Relaxed crystal structures

Rh2Ge3 (P63/mmc), relaxed in r2SCAN:
{"group": "P6_3/mmc", "cell": {"a": 3.859, "c": 12.755}, "sites": [["Rh", "4f", "1/3", "2/3", 0.1426], ["Ge", "2b", 0, 0, 0.25], ["Ge", "4f", "1/3", "2/3", 0.5608]]}

Ir2Sn2Si (P63/mmc), relaxed in r2SCAN:
{"group": "P6_3/mmc", "cell": {"a": 4.063, "c": 13.386}, "sites": [["Ir", "4f", "1/3", "2/3", 0.1544], ["Si", "2b", 0, 0, 0.25], ["Sn", "4f", "1/3", "2/3", 0.5696]]}

Ir2GaSn2 (P63/mmc), relaxed in r2SCAN:
{"group": "P6_3/mmc", "cell": {"a": 4.127, "c": 13.319}, "sites": [["Ir", "4f", "1/3", "2/3", 0.1536], ["Ga", "2b", 0, 0, 0.25], ["Sn", "4f", "1/3", "2/3", 0.5682]]}

Ir2PbSn2 (P63/mmc), relaxed in r2SCAN:
{"group": "P6_3/mmc", "cell": {"a": 4.299, "c": 13.332}, "sites": [["Ir", "4f", "1/3", "2/3", 0.1404], ["Pb", "2b", 0, 0, 0.25], ["Sn", "4f", "1/3", "2/3", 0.5674]]}

Ir2Sn3 (P63/mmc), relaxed in PBEsol:
{"group": "P6_3/mmc", "cell": {"a": 4.22, "c": 13.233}, "sites": [["Ir", "4f", "1/3", "2/3", 0.146], ["Sn", "2b", 0, 0, 0.25], ["Sn", "4f", "1/3", "2/3", 0.5674]]}
